Relaxed structures from a DFT study of Zn at the coincidence interface of Cu(111) with Si-terminated 3C-SiC(111)

They can include metastable forms and reference structures, such as a clean host or a free molecule. Learned potentials proposed many of the starting structures, and made any amorphous part.

A slab (C36Cu90Si36Zn, net moment 6.5 μB), relaxed in r2SCAN with the first 31 atoms held:
163
Lattice="8.8487 2.1895 0 -6.3205 6.5684 0 0 0 35.41" pbc="T T F"
Si -2.102 2.193 14.074
Si 0.854 2.906 14.081
Si 3.801 3.646 14.077
Si -4.214 4.379 14.081
Si -1.255 5.105 14.096
Si 1.691 5.828 14.074
Si -6.311 6.565 14.053
Si -3.354 7.295 14.074
Si -0.404 8.031 14.081
C 4.23 1.941 14.643
C 2.111 4.127 14.643
C 5.064 4.869 14.643
C 1.278 1.195 14.693
C 7.186 2.686 14.693
C -0.829 3.401 14.708
C -2.944 5.589 14.708
C 0.008 6.327 14.708
C 2.941 7.057 14.693
Cu -1.25 2.238 16.516
Cu -0.014 4.308 16.505
Cu -2.566 4.429 16.505
Cu -3.741 6.535 16.516
Cu 1.226 6.544 16.516
Cu -6.311 6.565 16.517
Cu -1.185 6.579 16.505
Cu 1.317 2.078 16.568
Cu 3.895 2.175 16.596
Cu 6.401 2.278 16.568
Cu 2.481 4.3 16.596
Cu 5.029 4.463 16.596
Cu 3.686 6.581 16.568
Si -2.099 2.188 6.505
Si 0.851 2.918 6.505
Si 3.801 3.646 6.503
Si -4.202 4.375 6.505
Si -1.255 5.105 6.5
Si 1.694 5.833 6.505
Si -6.311 6.565 6.502
Si -3.36 7.295 6.505
Si -0.414 8.023 6.505
C 1.274 1.213 7.109
C 4.223 1.943 7.118
C 7.172 2.673 7.109
C -0.834 3.403 7.114
C 2.116 4.132 7.118
C 5.065 4.862 7.118
C -2.939 5.592 7.114
C 0.009 6.321 7.114
C 2.959 7.051 7.109
Si 1.274 1.213 9.018
Si 4.224 1.943 9.024
Si 7.172 2.673 9.018
Si -0.835 3.403 9.023
Si 2.115 4.131 9.024
Si 5.065 4.863 9.024
Si -2.939 5.592 9.023
Si 0.009 6.32 9.023
Si 2.959 7.051 9.018
C -0.412 1.699 9.636
C 2.537 2.427 9.643
C 5.489 3.159 9.643
C -2.519 3.891 9.647
C 0.429 4.618 9.647
C 3.379 5.35 9.643
C -4.626 6.079 9.636
C -1.675 6.807 9.647
C 1.274 7.538 9.636
Si -0.412 1.7 11.539
Si 2.538 2.428 11.547
Si 5.488 3.161 11.547
Si 3.378 5.349 11.547
Si -4.625 6.078 11.538
Si 1.272 7.538 11.538
Si -2.521 3.892 11.552
Si 0.429 4.616 11.552
Si -1.673 6.808 11.553
C -2.092 2.188 12.164
C 0.85 2.909 12.166
C 3.801 3.646 12.157
C -4.209 4.381 12.166
C -1.255 5.105 12.182
C 1.69 5.839 12.164
C -6.311 6.565 12.154
C -3.363 7.289 12.164
C -0.405 8.026 12.166
Cu -0.009 1.45 18.612
Cu 2.554 1.457 18.62
Cu 5.098 1.454 18.613
Cu -1.278 3.649 18.586
Cu 1.256 3.618 18.612
Cu 3.802 3.644 18.628
Cu 6.32 3.659 18.621
Cu 0.018 5.813 18.586
Cu 2.53 5.817 18.62
Cu -5.044 5.852 18.612
Cu -2.505 5.853 18.585
Cu 5.051 5.863 18.613
Cu 1.287 8.011 18.613
Cu 1.27 0.724 20.68
Cu -2.523 2.917 20.674
Cu -0.003 2.908 20.671
Cu 2.533 2.91 20.685
Cu 5.068 2.909 20.688
Cu 7.592 2.908 20.681
Cu -3.783 5.112 20.671
Cu -1.258 5.102 20.658
Cu 1.269 5.094 20.674
Cu 3.801 5.103 20.687
Cu -2.514 7.292 20.673
Cu 0.017 7.283 20.673
Cu 2.539 7.289 20.681
Cu -1.263 2.177 22.739
Cu 1.263 2.176 22.74
Cu 3.797 2.176 22.738
Cu 6.328 2.173 22.742
Cu -2.524 4.369 22.733
Cu -0.002 4.366 22.732
Cu 2.53 4.366 22.738
Cu 5.065 4.367 22.737
Cu -3.787 6.555 22.736
Cu -1.259 6.555 22.735
Cu 1.268 6.552 22.741
Cu 3.798 6.557 22.741
Cu 2.532 8.742 22.746
Cu -0.003 1.447 24.806
Cu 2.528 1.439 24.796
Cu 5.059 1.447 24.807
Cu -1.267 3.638 24.802
Cu 1.256 3.642 24.796
Cu 3.8 3.641 24.796
Cu 6.324 3.637 24.806
Cu -5.055 5.824 24.807
Cu -2.526 5.825 24.803
Cu -0.002 5.828 24.806
Cu 2.529 5.828 24.807
Cu 5.059 5.828 24.804
Cu 1.265 8.014 24.811
Cu 1.254 0.703 26.866
Cu -2.534 2.902 26.864
Cu -0.017 2.901 26.866
Zn 2.525 2.902 26.869
Cu 5.065 2.902 26.868
Cu 7.581 2.899 26.867
Cu -3.792 5.094 26.864
Cu -1.267 5.088 26.864
Cu 1.255 5.102 26.868
Cu 3.796 5.104 26.867
Cu -2.524 7.27 26.866
Cu -0.003 7.28 26.868
Cu 2.526 7.281 26.867
Cu -1.272 2.168 28.909
Cu 1.255 2.168 28.931
Cu 3.794 2.166 28.932
Cu 6.318 2.167 28.913
Cu -2.531 4.359 28.906
Cu -0.002 4.358 28.911
Cu 2.526 4.366 28.932
Cu 5.051 4.359 28.912
Cu -1.264 6.545 28.91
Cu -3.795 6.551 28.91
Cu 1.262 6.551 28.912
Cu 3.791 6.553 28.91
Cu 2.522 8.737 28.911

A slab (C36Cu91Si36, net moment 6.3 μB), relaxed in r2SCAN with the first 31 atoms held:
163
Lattice="8.8487 2.1895 0 -6.3205 6.5684 0 0 0 35.41" pbc="T T F"
Si -2.102 2.193 14.074
Si 0.854 2.906 14.081
Si 3.801 3.646 14.077
Si -4.214 4.379 14.081
Si -1.255 5.105 14.096
Si 1.691 5.828 14.074
Si -6.311 6.565 14.053
Si -3.354 7.295 14.074
Si -0.404 8.031 14.081
C 4.23 1.941 14.643
C 2.111 4.127 14.643
C 5.064 4.869 14.643
C 1.278 1.195 14.693
C 7.186 2.686 14.693
C -0.829 3.401 14.708
C -2.944 5.589 14.708
C 0.008 6.327 14.708
C 2.941 7.057 14.693
Cu -1.25 2.238 16.516
Cu -0.014 4.308 16.505
Cu -2.566 4.429 16.505
Cu -3.741 6.535 16.516
Cu 1.226 6.544 16.516
Cu -6.311 6.565 16.517
Cu -1.185 6.579 16.505
Cu 1.317 2.078 16.568
Cu 3.895 2.175 16.596
Cu 6.401 2.278 16.568
Cu 2.481 4.3 16.596
Cu 5.029 4.463 16.596
Cu 3.686 6.581 16.568
Si 0.869 2.913 6.485
Si 3.791 3.635 6.485
Si -4.208 4.391 6.483
Si -1.257 5.123 6.483
Si 1.693 5.834 6.485
Si -6.294 6.557 6.479
Si -3.36 7.293 6.483
Si -0.424 8.007 6.483
Si -2.098 2.186 6.686
C 1.275 1.212 7.108
C 4.223 1.941 7.113
C 7.176 2.66 7.087
C -0.826 3.41 7.092
C 2.116 4.134 7.116
C 5.056 4.866 7.1
C -2.94 5.592 7.113
C 0.011 6.319 7.119
C 2.958 7.048 7.112
Si 1.277 1.212 9.013
Si 4.221 1.939 9.018
Si 7.173 2.667 9.029
Si -0.831 3.406 9.034
Si 2.117 4.129 9.018
Si 5.061 4.864 9.036
Si -2.94 5.595 9.018
Si 0.007 6.321 9.019
Si 2.961 7.052 9.013
C -0.411 1.698 9.629
C 2.537 2.427 9.638
C 5.489 3.158 9.635
C -2.519 3.891 9.641
C 0.431 4.619 9.642
C 3.377 5.35 9.638
C -4.626 6.078 9.634
C -1.675 6.807 9.644
C 1.275 7.535 9.633
Si -0.411 1.7 11.54
Si 2.539 2.427 11.545
Si 5.487 3.16 11.548
Si 3.379 5.348 11.548
Si -4.624 6.078 11.537
Si 1.272 7.538 11.54
Si -2.521 3.892 11.555
Si 0.429 4.615 11.553
Si -1.674 6.809 11.551
C -2.092 2.188 12.158
C 0.85 2.909 12.162
C 3.801 3.646 12.152
C -4.209 4.381 12.162
C -1.255 5.106 12.178
C 1.69 5.839 12.158
C -6.311 6.565 12.15
C -3.363 7.289 12.16
C -0.406 8.026 12.162
Cu -0.008 1.45 18.612
Cu 2.555 1.457 18.62
Cu 5.099 1.454 18.613
Cu -1.278 3.649 18.587
Cu 1.256 3.617 18.612
Cu 3.802 3.644 18.628
Cu 6.32 3.66 18.62
Cu 0.019 5.812 18.586
Cu 2.531 5.816 18.62
Cu -5.043 5.852 18.612
Cu -2.504 5.853 18.586
Cu 5.051 5.863 18.613
Cu 1.288 8.01 18.612
Cu 1.27 0.724 20.68
Cu -2.525 2.916 20.675
Cu -0.004 2.907 20.672
Cu 2.533 2.909 20.686
Cu 5.068 2.908 20.688
Cu 7.592 2.907 20.681
Cu -3.783 5.111 20.673
Cu -1.257 5.101 20.66
Cu 1.269 5.093 20.674
Cu 3.801 5.103 20.688
Cu -2.513 7.291 20.674
Cu 0.017 7.282 20.672
Cu 2.54 7.289 20.681
Cu -1.264 2.176 22.739
Cu 1.263 2.176 22.741
Cu 3.797 2.176 22.74
Cu 6.327 2.172 22.741
Cu -2.524 4.369 22.735
Cu 0 4.364 22.735
Cu 2.53 4.366 22.74
Cu 5.061 4.367 22.74
Cu -3.786 6.558 22.739
Cu -1.257 6.554 22.735
Cu 1.269 6.551 22.739
Cu 3.799 6.558 22.741
Cu 2.533 8.743 22.744
Cu -0.002 1.447 24.804
Cu 2.528 1.448 24.803
Cu 5.057 1.446 24.805
Cu -1.265 3.637 24.803
Cu 1.264 3.637 24.804
Cu 3.792 3.636 24.803
Cu 6.32 3.635 24.804
Cu -5.054 5.827 24.805
Cu -2.526 5.827 24.803
Cu 0.001 5.825 24.804
Cu 2.53 5.826 24.805
Cu 5.057 5.826 24.803
Cu 1.265 8.013 24.806
Cu 1.26 0.712 26.86
Cu -2.531 2.899 26.861
Cu -0.004 2.9 26.86
Cu 2.525 2.899 26.861
Cu 5.053 2.899 26.862
Cu 7.58 2.898 26.861
Cu -3.794 5.089 26.86
Cu -1.267 5.088 26.861
Cu 1.262 5.089 26.862
Cu 3.79 5.089 26.862
Cu -2.532 7.278 26.861
Cu -0.003 7.277 26.862
Cu 2.527 7.279 26.861
Cu -1.267 2.167 28.902
Cu 1.261 2.169 28.902
Cu 3.789 2.168 28.903
Cu 6.317 2.167 28.903
Cu -2.531 4.357 28.903
Cu -0.002 4.358 28.903
Cu 2.526 4.358 28.904
Cu 5.054 4.356 28.904
Cu -3.796 6.547 28.901
Cu -1.267 6.547 28.904
Cu 1.262 6.547 28.903
Cu 3.79 6.547 28.903
Cu 2.524 8.736 28.902
